Relaxed structures: P4/mmm MnIr(110) on I4/mmm VNi3(101)

2 cells of MnIr(110) on 2 of VNi3(101), with [001] along [010]; the film is strained by +2.6% and −3.2% in the plane and +0.3% along its normal. The learned potential PET-MAD placed the film on the substrate, for up to three pairs of terminations. DFT then relaxed up to 6 Å on each side of the interface, with the rest of the substrate held and the rest of the film rigid, and the same atoms of each slab alone.

The interface (12 Ir, 12 Mn, 24 Ni and 8 V atoms), relaxed in r2SCAN+rVV10:
56
Lattice="3.484 0 0 0 7.9173 0 0 0 36" pbc="T T F"
Ni 1.742 2.549 6.551
Ni 3.483 6.508 6.551
Ni 0.001 0.959 7.327
Ni 1.743 4.917 7.327
V 0.002 3.353 7.953
V 1.744 7.311 7.953
Ni 1.742 1.735 8.838
Ni 0 5.694 8.838
Ni 0 0.143 9.597
Ni 1.742 4.101 9.597
Ni 0 2.511 10.346
Ni 1.742 6.47 10.346
V 1.741 0.902 11.134
V 3.483 4.861 11.134
Ni 1.742 3.255 11.902
Ni 0 7.214 11.902
Ni 0 1.659 12.684
Ni 1.742 5.618 12.684
Ni 1.748 0.06 13.471
Ni 3.478 4.019 13.471
V 1.764 2.42 14.237
V 3.462 6.378 14.237
Ni 0.029 0.81 15.034
Ni 1.712 4.769 15.034
Ni 0.053 3.172 15.781
Ni 1.688 7.131 15.781
Ni 1.842 1.57 16.548
Ni 3.383 5.529 16.548
V 1.915 3.91 17.488
V 3.311 7.869 17.487
Ni 0.264 2.329 18.004
Ni 1.477 6.288 18.003
Ir 0.862 0.288 19.688
Ir 0.876 4.246 19.688
Mn 2.496 2.245 19.86
Mn 2.726 6.204 19.861
Mn 2.632 0.281 21.703
Ir 0.828 2.271 21.722
Mn 2.59 4.24 21.703
Ir 0.909 6.229 21.722
Ir 0.874 0.287 23.672
Mn 2.6 2.264 23.678
Ir 0.864 4.245 23.672
Mn 2.622 6.223 23.678
Mn 2.611 0.287 25.618
Ir 0.869 2.267 25.618
Mn 2.611 4.246 25.618
Ir 0.869 6.225 25.618
Ir 0.869 0.287 27.554
Mn 2.611 2.267 27.554
Ir 0.869 4.246 27.554
Mn 2.611 6.225 27.554
Mn 2.611 0.287 29.489
Ir 0.869 2.267 29.489
Mn 2.611 4.246 29.489
Ir 0.869 6.225 29.489

The strained slab of P4/mmm MnIr(110) alone (12 Ir and 12 Mn atoms), relaxed in r2SCAN+rVV10:
24
Lattice="3.484 0 0 0 7.9173 0 0 0 23.04" pbc="T T F"
Mn 2.613 2.241 6.562
Mn 2.613 6.2 6.562
Ir 0.866 0.262 6.734
Ir 0.866 4.221 6.734
Mn 2.61 0.262 8.602
Ir 0.868 2.241 8.601
Mn 2.61 4.221 8.602
Ir 0.868 6.2 8.601
Mn 2.611 2.241 10.535
Mn 2.611 6.2 10.535
Ir 0.869 0.262 10.56
Ir 0.869 4.221 10.56
Mn 2.61 0.262 12.488
Ir 0.868 2.241 12.488
Mn 2.61 4.221 12.488
Ir 0.868 6.2 12.488
Ir 0.868 0.262 14.423
Mn 2.61 2.241 14.423
Ir 0.868 4.221 14.423
Mn 2.61 6.2 14.423
Mn 2.61 0.262 16.358
Ir 0.868 2.241 16.358
Mn 2.61 4.221 16.358
Ir 0.868 6.2 16.358

The interface (12 Ir, 12 Mn, 24 Ni and 8 V atoms), relaxed in r2SCAN+rVV10:
56
Lattice="3.484 0 0 0 7.9173 0 0 0 36" pbc="T T F"
Ni 1.741 0.209 6.532
Ni 3.483 4.167 6.532
Ni 1.742 2.585 7.148
Ni 0 6.544 7.148
Ni 0 1.001 7.936
Ni 1.742 4.96 7.936
V 3.483 3.332 8.639
V 1.741 7.291 8.639
Ni 1.742 1.739 9.497
Ni 0 5.697 9.497
Ni 0.001 0.146 10.247
Ni 1.743 4.105 10.247
Ni 0.001 2.499 11.028
Ni 1.742 6.458 11.028
V 1.742 0.892 11.786
V 0 4.851 11.786
Ni 1.742 3.255 12.568
Ni 0 7.214 12.568
Ni 3.484 1.665 13.35
Ni 1.742 5.624 13.351
Ni 1.748 0.069 14.125
Ni 3.476 4.028 14.126
V 1.734 2.425 14.912
V 0.006 6.382 14.912
Ni 0.012 0.847 15.676
Ni 1.727 4.805 15.679
Ni 3.444 3.175 16.455
Ni 1.779 7.133 16.456
Ni 1.809 1.601 17.334
Ni 3.414 5.56 17.337
V 0.199 0.039 17.925
V 1.537 3.995 17.931
Mn 0.83 2.229 19.705
Mn 0.93 6.19 19.699
Ir 2.5 0.293 19.829
Ir 2.747 4.251 19.82
Ir 2.618 2.307 21.711
Ir 2.624 6.262 21.709
Mn 0.828 0.318 21.79
Mn 0.93 4.277 21.788
Ir 2.606 0.327 23.712
Mn 0.877 2.304 23.691
Ir 2.635 4.285 23.712
Mn 0.88 6.263 23.69
Mn 0.878 0.321 25.646
Ir 2.62 2.3 25.646
Mn 0.878 4.279 25.646
Ir 2.62 6.259 25.646
Ir 2.62 0.321 27.582
Mn 0.878 2.3 27.582
Ir 2.62 4.279 27.582
Mn 0.878 6.259 27.582
Mn 0.878 0.321 29.517
Ir 2.62 2.3 29.517
Mn 0.878 4.279 29.517
Ir 2.62 6.259 29.517

The interface (12 Ir, 12 Mn, 24 Ni and 8 V atoms), relaxed in r2SCAN+rVV10:
56
Lattice="3.484 0 0 0 7.9173 0 0 0 36" pbc="T T F"
Ni 1.74 3.317 6.579
Ni 3.482 7.276 6.579
V 3.483 1.794 7.315
V 1.741 5.752 7.315
Ni 1.74 0.218 8.015
Ni 3.482 4.176 8.015
Ni 1.742 2.559 8.829
Ni 0 6.518 8.829
Ni 0.001 0.975 9.604
Ni 1.742 4.934 9.604
V 3.483 3.339 10.404
V 1.741 7.298 10.404
Ni 1.742 1.73 11.164
Ni 3.483 5.689 11.164
Ni 0 0.126 11.934
Ni 1.742 4.084 11.934
Ni 0 2.488 12.716
Ni 1.742 6.447 12.716
V 1.742 0.896 13.502
V 3.483 4.855 13.503
Ni 1.725 3.251 14.276
Ni 0.016 7.209 14.276
Ni 3.478 1.654 15.062
Ni 1.747 5.612 15.062
Ni 1.78 0.084 15.803
Ni 3.445 4.043 15.804
V 1.659 2.432 16.645
V 0.082 6.391 16.645
Ni 0.186 0.888 17.45
Ni 1.554 4.847 17.453
Ni 3.155 3.227 18.057
Ni 2.069 7.186 18.056
Ir 2.593 1.246 19.685
Ir 2.639 5.205 19.684
Mn 1.002 3.219 19.849
Mn 0.745 7.177 19.851
Mn 0.854 1.252 21.663
Ir 2.656 3.238 21.718
Mn 0.893 5.21 21.663
Ir 2.575 7.196 21.719
Ir 2.609 1.255 23.64
Ir 2.622 5.214 23.64
Mn 0.886 3.234 23.655
Mn 0.861 7.192 23.656
Mn 0.874 1.256 25.59
Ir 2.616 3.235 25.59
Mn 0.874 5.214 25.59
Ir 2.616 7.194 25.59
Ir 2.616 1.256 27.525
Mn 0.874 3.235 27.525
Ir 2.616 5.214 27.525
Mn 0.874 7.194 27.525
Mn 0.874 1.256 29.46
Ir 2.616 3.235 29.46
Mn 0.874 5.214 29.46
Ir 2.616 7.194 29.46
